Relaxed surfaces of RbPt2IrSe6 (C2/m)

Miller indices refer to the conventional cell with roughly a = 18.4 Å, b = 3.7 Å, c = 15.7 Å, beta = 111.3°. A slab's termination, or an adsorbate's site, needn't be the most stable one. Unless it was free, the lattice is the bulk crystal's, which may come from another functional.

A (100) slab (4 Ir, 8 Pt, 4 Rb and 24 Se atoms), relaxed in r2SCAN+rVV10:
40
Lattice="3.7818 0 0 0 15.4868 0 0 0 31.153" pbc="T T F"
Se 0 8.361 8.151
Se 0 5.174 8.363
Se 1.891 2.219 8.496
Pt 1.891 6.707 8.529
Rb 1.891 14.549 9.635
Ir 0 3.196 9.781
Se 1.891 10.876 10.198
Pt 0 9.225 10.504
Se 1.891 7.648 10.894
Se 1.891 4.003 11.25
Se 0 1.258 11.39
Se 0 13.289 12.274
Pt 1.891 11.64 12.595
Ir 1.891 2.016 12.849
Se 0 10 12.926
Rb 0 6.418 13.427
Se 0 3.169 13.97
Se 1.891 0.238 14.452
Pt 0 14.101 14.685
Se 1.891 12.4 14.97
Se 1.891 5.074 16.183
Pt 0 3.374 16.468
Se 1.891 1.75 16.701
Se 0 14.306 17.183
Rb 0 11.056 17.726
Se 0 7.475 18.227
Ir 1.891 15.458 18.304
Pt 1.891 5.834 18.558
Se 0 4.185 18.879
Se 0 0.73 19.763
Se 1.891 13.472 19.903
Se 1.891 9.827 20.258
Pt 0 8.249 20.649
Se 1.891 6.598 20.955
Ir 0 14.279 21.372
Rb 1.891 2.925 21.518
Pt 1.891 10.768 22.624
Se 1.891 15.255 22.657
Se 0 12.301 22.79
Se 0 9.114 23.002

A (112) slab (8 Ir, 16 Pt, 8 Rb and 48 Se atoms), relaxed in r2SCAN+rVV10 with the first 32 atoms held:
80
Lattice="9.1667 0 0 4.1414 16.7302 0 0 0 27.9096" pbc="T T F"
Se 7.773 15.958 11.628
Ir 5.703 14.762 11.837
Pt 8.879 11.825 12.125
Se 3.6 13.383 12.146
Rb 4.888 10.029 12.221
Pt 10.286 8.362 12.294
Pt 2.586 4.958 12.442
Rb 7.984 3.291 12.515
Pt 3.994 1.496 12.611
Se 4.247 16.668 12.589
Ir 11.311 15.289 12.899
Se 9.241 14.092 13.108
Se 10.762 10.63 13.304
Se 3.051 7.24 13.441
Se 6.154 0.711 13.612
Se 4.498 3.824 13.591
Se 7.595 11.399 14.318
Se 5.938 14.512 14.298
Se 9.041 7.983 14.468
Se 1.33 4.593 14.605
Se 2.851 1.131 14.802
Ir 4.923 16.664 15.011
Pt 8.098 13.727 15.299
Se 11.987 15.286 15.32
Rb 4.108 11.932 15.395
Pt 9.506 10.265 15.468
Pt 1.806 6.861 15.616
Rb 7.204 5.194 15.689
Se 8.493 1.84 15.763
Pt 3.214 3.398 15.785
Ir 6.389 0.461 16.073
Se 8.461 15.995 16.282
Rb 4.659 8.34 7.567
Se 9.599 7.791 7.751
Se 1.75 4.312 8.023
Se 3.204 0.835 8.133
Se 7.38 10.568 8.116
Se 8.527 13.924 8.531
Se 4.256 11.657 8.626
Rb 9.072 1.25 8.832
Ir 6.502 12.717 8.838
Pt 9.549 9.842 9.03
Pt 1.977 6.501 9.115
Pt 3.363 3.011 9.325
Se 5.06 14.684 9.395
Pt 8.888 16.196 9.473
Ir 12.155 13.329 9.811
Se 10.059 12.196 9.907
Se 2.364 8.773 10.14
Se 3.836 5.302 10.29
Se 5.264 1.806 10.395
Se 11.116 15.521 10.379
Se 8.367 9.535 11.221
Se 6.678 12.593 11.193
Se 9.795 6.088 11.395
Se 2.109 2.693 11.469
Se 9.984 12.529 16.441
Se 2.298 9.135 16.515
Se 5.414 2.63 16.717
Se 3.725 5.688 16.689
Se 6.828 13.417 17.515
Se 5.118 16.432 17.531
Se 8.257 9.921 17.619
Se 9.728 6.45 17.77
Se 2.034 3.027 18.003
Ir 9.104 1.894 18.099
Pt 7.346 15.757 18.436
Se 7.033 0.538 18.514
Pt 8.73 12.212 18.584
Pt 10.116 8.722 18.794
Pt 2.544 5.381 18.879
Ir 5.591 2.506 19.071
Rb 12.188 13.973 19.077
Se 7.837 3.566 19.283
Se 3.566 1.299 19.378
Se 4.712 4.655 19.794
Se 8.889 14.388 19.776
Se 10.342 10.911 19.887
Se 2.493 7.432 20.158
Rb 7.433 6.883 20.343

A (11-3) slab (8 Ir, 16 Pt, 8 Rb and 48 Se atoms), relaxed in r2SCAN+rVV10 with the first 36 atoms held:
80
Lattice="9.1667 0 0 -1.1247 17.4324 0 0 0 28.2112" pbc="T T F"
Se 6.172 0.314 12.032
Se 5.496 3.943 12.015
Se 4.755 7.656 12.04
Se 5.713 14.094 12.031
Ir 1.217 9.091 12.123
Se 6.59 10.685 12.251
Pt 4.24 1.823 12.578
Pt 3.612 5.511 12.614
Pt 4.43 11.921 12.551
Pt 3.802 15.61 12.587
Se 1.452 6.747 12.914
Ir 6.825 8.342 13.042
Se 2.329 3.338 13.134
Se 3.287 9.776 13.126
Se 1.87 17.119 13.133
Se 2.546 13.489 13.15
Se 7.501 6.137 14.042
Rb 8.009 2.579 14.065
Rb -0.747 12.752 14.146
Se -0.239 9.194 14.169
Se 4.716 1.842 15.061
Se 3.975 5.555 15.085
Se 4.933 11.993 15.077
Se 4.267 15.645 15.078
Ir 0.437 6.989 15.169
Se 5.81 8.584 15.297
Pt 3.649 9.82 15.597
Pt 3.022 13.508 15.633
Pt 2.335 17.154 15.624
Pt 2.832 3.41 15.66
Se 0.672 4.646 15.96
Ir 6.045 6.24 16.088
Se 1.549 1.237 16.18
Se 2.506 7.675 16.172
Se 1.766 11.388 16.196
Se 1.09 15.017 16.179
Rb -0.438 7.739 7.613
Se -0.091 10.952 7.979
Se 6.036 16.045 8.602
Se 6.08 5.983 8.698
Se 6.718 2.292 8.839
Se 5.555 9.813 8.968
Ir 1.897 11.031 9.232
Se 7.296 12.897 9.24
Pt 5.615 0.213 9.562
Pt 5.031 3.905 9.565
Pt 4.502 7.657 9.582
Pt 5.145 13.981 9.57
Se 2.264 8.752 9.8
Ir 7.586 10.531 10.045
Se 3.758 1.812 10.108
Se 3.185 5.518 10.078
Se 3.995 11.781 10.071
Se 3.239 15.538 10.114
Rb -0.225 15.681 10.376
Rb 8.723 4.736 10.666
Se 8.271 8.275 10.988
Se 0.529 11.276 11.168
Se 6.733 4.055 17.044
Se 8.157 7.056 17.223
Rb 7.706 10.595 17.545
Rb 6.363 17.082 17.835
Se 3.267 3.55 18.141
Se 4.077 9.813 18.133
Se 3.504 13.519 18.103
Se 2.899 17.225 18.097
Ir 8.843 4.799 18.166
Se 4.998 6.579 18.411
Pt 2.117 1.35 18.641
Pt 2.76 7.674 18.629
Pt 2.231 11.426 18.646
Pt 1.647 15.118 18.65
Se -0.034 2.434 18.971
Ir 5.365 4.3 18.979
Se 1.707 5.518 19.243
Se 0.544 13.039 19.372
Se 1.182 9.348 19.514
Se 0.102 16.718 19.609
Se 7.353 4.379 20.232
Rb 7.7 7.592 20.598

A (310) slab (8 Ir, 16 Pt, 8 Rb and 48 Se atoms), relaxed in r2SCAN+rVV10 with the first 28 atoms held:
80
Lattice="10.6129 0 0 4.9247 14.683 0 0 0 29.0653" pbc="T T F"
Se 10.353 8.559 12.188
Pt 5.005 12.616 12.425
Pt 8.804 1.141 12.795
Ir 8.422 9.993 12.916
Ir 12.17 10.114 13.026
Pt 6.863 4.283 13.147
Pt 4.973 7.491 13.517
Se 10.239 11.548 13.754
Se 6.871 11.706 13.83
Se 13.957 11.461 13.89
Se 15.379 14.518 14.147
Rb 8.452 14.632 14.218
Se 11.97 14.67 14.197
Se 8.532 2.99 14.507
Se 5.114 3.112 14.558
Rb 10.118 6.153 14.847
Se 6.6 6.115 14.868
Se 3.191 6.267 14.918
Se 11.699 9.079 15.235
Se 4.613 9.324 15.175
Se 8.332 9.237 15.311
Pt 13.597 13.294 15.548
Pt 6.782 1.819 15.919
Ir 6.401 10.671 16.039
Ir 10.148 10.792 16.149
Pt 4.842 4.961 16.27
Pt 2.952 8.169 16.64
Se 8.217 12.226 16.878
Rb 13.668 11.617 7.549
Se 5.647 13.611 8.207
Se 10.181 2.52 8.438
Se 8.181 5.559 8.647
Se 12.257 8.308 8.567
Se 8.585 8.009 8.915
Se 4.943 7.551 9.055
Pt 6.797 12.042 9.668
Ir 10.424 9.209 9.842
Pt 0.302 0.738 9.878
Ir 3.485 9.225 9.991
Pt 9.406 4.094 10.139
Rb 2.024 5.34 10.095
Pt 6.953 6.925 10.459
Se 12.214 10.821 10.595
Se 8.828 11.041 10.684
Se 5.215 10.62 10.773
Rb 10.581 13.935 10.923
Se 14.088 14.05 11.04
Se 6.797 13.998 11.217
Se 6.983 2.349 11.579
Se 10.562 2.474 11.603
Se 5.256 5.613 11.793
Se 8.606 5.592 11.9
Se 6.6 8.705 12.107
Se 3.003 8.31 12.15
Se 4.954 12.475 16.915
Se 11.971 12.08 16.958
Se 5.04 0.51 17.166
Se 8.39 0.489 17.272
Se 3.083 3.628 17.462
Se 6.663 3.753 17.486
Se 11.773 6.787 17.848
Se 4.482 6.735 18.025
Rb 7.989 6.85 18.142
Se 13.355 10.165 18.292
Se 9.742 9.744 18.382
Se 6.356 9.964 18.47
Pt 11.617 13.86 18.606
Pt 4.24 2.008 18.926
Rb 1.008 0.762 18.97
Ir 4.473 11.56 19.074
Pt 2.731 5.364 19.187
Ir 8.146 11.576 19.223
Pt 11.773 8.743 19.397
Se 13.627 13.234 20.01
Se 9.986 12.776 20.15
Se 5.464 0.543 20.418
Se 6.313 12.477 20.498
Se 3.464 3.582 20.627
Se 12.924 7.174 20.859
Rb 4.902 9.168 21.517

A (101) slab (6 Ir, 12 Pt, 6 Rb and 36 Se atoms), relaxed in r2SCAN+rVV10 with the first 24 atoms held:
60
Lattice="3.7818 0 0 0 27.7618 0 0 0 29.9591" pbc="T T F"
Se 0 6.768 12.65
Se 1.891 23.639 12.586
Se 1.891 1.17 12.737
Se 0 18.041 12.673
Pt 1.891 8.262 13.413
Rb 1.891 4.207 14.148
Se 0 21.323 14.145
Se 0 26.253 14.06
Se 0 9.756 14.197
Ir 0 23.857 14.183
Se 1.891 15.683 14.258
Pt 1.891 27.656 14.895
Pt 0 17.236 15.064
Se 0 1.448 15.701
Se 1.891 7.374 15.762
Rb 0 12.924 15.812
Ir 1.891 21.036 15.776
Se 1.891 23.569 15.814
Se 1.891 18.639 15.899
Pt 0 8.868 16.546
Se 0 15.96 17.222
Se 1.891 10.363 17.309
Se 1.891 26.851 17.286
Se 0 21.253 17.373
Se 0 3.742 7.817
Se 1.891 14.204 8.159
Pt 0 15.588 8.944
Se 1.891 6.333 9.226
Ir 1.891 3.847 9.358
Se 1.891 1.324 9.506
Se 1.891 17.157 9.499
Se 0 23.835 9.526
Rb 0 11.767 9.686
Pt 0 7.517 10.236
Pt 1.891 25.072 10.558
Se 0 3.61 11.048
Se 1.891 9.053 10.999
Rb 1.891 20.703 10.987
Ir 0 1.066 11.14
Se 0 26.459 11.251
Se 0 14.963 11.413
Pt 1.891 16.514 11.933
Pt 0 0.617 18.026
Se 1.891 2.168 18.546
Se 1.891 18.433 18.708
Ir 1.891 16.064 18.819
Se 1.891 13.521 18.912
Se 0 8.078 18.96
Rb 0 24.189 18.972
Pt 0 19.82 19.401
Pt 1.891 9.614 19.723
Rb 1.891 5.364 20.273
Se 1.891 21.057 20.433
Se 0 15.807 20.453
Se 0 27.735 20.46
Ir 0 13.284 20.602
Se 0 10.797 20.734
Pt 1.891 1.542 21.016
Se 0 2.926 21.8
Se 1.891 13.388 22.142

A (51-3) slab (10 Ir, 20 Pt, 10 Rb and 60 Se atoms), relaxed in r2SCAN+rVV10 with the first 54 atoms held:
100
Lattice="13.0324 0 0 -0.7911 14.789 0 0 0 31.2826" pbc="T T F"
Se 5.274 3.559 12.464
Pt 9.563 7.727 12.501
Pt 8.09 13.975 12.46
Ir -0.138 4.954 12.596
Se 6.117 12.413 12.758
Se 7.662 6.151 12.873
Rb 1.243 0.563 13.001
Rb 2.081 9.183 13.231
Se 8.695 3.596 13.358
Se 9.449 12.122 13.474
Ir 3.463 4.792 13.636
Pt 6.794 2.019 13.731
Se 11.083 6.187 13.767
Pt 7.476 10.56 13.772
Se 4.793 0.416 13.989
Se 5.495 9.017 14.066
Se 12.272 3.237 14.323
Se 1.341 5.879 14.434
Se 8.119 0.099 14.691
Se 8.82 8.7 14.768
Se 2.531 2.929 14.99
Pt 6.82 7.097 15.026
Pt 5.347 13.345 14.985
Ir 10.151 4.324 15.121
Se 3.373 11.783 15.283
Se 4.918 5.52 15.399
Rb 10.741 14.722 15.526
Rb 12.37 8.553 15.756
Se 5.952 2.965 15.884
Se 6.705 11.492 15.999
Ir 0.719 4.162 16.161
Pt 4.05 1.389 16.256
Se 8.339 5.557 16.293
Pt 4.732 9.93 16.297
Se 1.259 14.575 16.514
Se 2.751 8.387 16.592
Se 9.529 2.607 16.849
Se 11.63 5.248 16.959
Se 4.584 14.258 17.216
Se 6.076 8.07 17.293
Se 12.819 2.299 17.515
Pt 2.603 12.715 17.511
Ir 7.407 3.694 17.647
Pt 4.076 6.467 17.552
Se 0.63 11.153 17.809
Se 2.175 4.89 17.924
Rb 7.997 14.092 18.052
Rb 9.627 7.922 18.282
Se 3.208 2.335 18.409
Se 3.962 10.862 18.524
Ir 11.008 3.531 18.686
Pt 1.306 0.759 18.782
Se 5.596 4.927 18.818
Pt 1.988 9.3 18.823
Rb 7.351 2.477 7.81
Se 1.591 3.82 8.562
Se 0.715 0.33 8.864
Se 10.508 1.67 9.087
Se 4.818 4.739 9.215
Pt 12.793 2.492 9.382
Rb 3.77 1.568 10.041
Se 8.246 4.524 10.076
Ir 2.514 5.331 10.117
Pt 11.008 14.576 10.176
Se 8.981 13.084 10.302
Se 11.548 4.228 10.683
Se 0.696 6.64 10.941
Pt 9.582 2.685 11.207
Ir 6.177 5.337 11.171
Se 12.176 12.658 11.204
Pt 10.233 11.164 11.365
Se 7.561 1.085 11.463
Se 8.241 9.626 11.52
Se 4.058 6.471 11.833
Se 1.94 3.851 11.906
Se 11.464 9.159 11.978
Se 10.81 0.744 12.281
Se 0.06 7.742 19.002
Se 11.647 14.116 19.305
Se 6.812 2.015 19.45
Se 8.93 4.634 19.377
Se 3.309 7.401 19.82
Se 1.838 13.649 19.762
Pt -0.154 12.111 19.918
Ir 4.692 3.149 20.112
Pt 1.288 5.801 20.075
Se 10.936 10.617 20.079
Se 10.174 1.846 20.342
Se 12.355 4.258 20.599
Se 1.097 10.191 20.981
Pt 12.103 8.699 21.106
Ir 8.356 3.154 21.166
Se 2.624 3.962 21.207
Rb 7.1 6.918 21.241
Pt 11.11 5.994 21.901
Se 6.052 3.747 22.068
Se 0.362 6.816 22.195
Se 10.155 8.156 22.419
Se 9.279 4.666 22.721
Rb 3.519 6.009 23.472
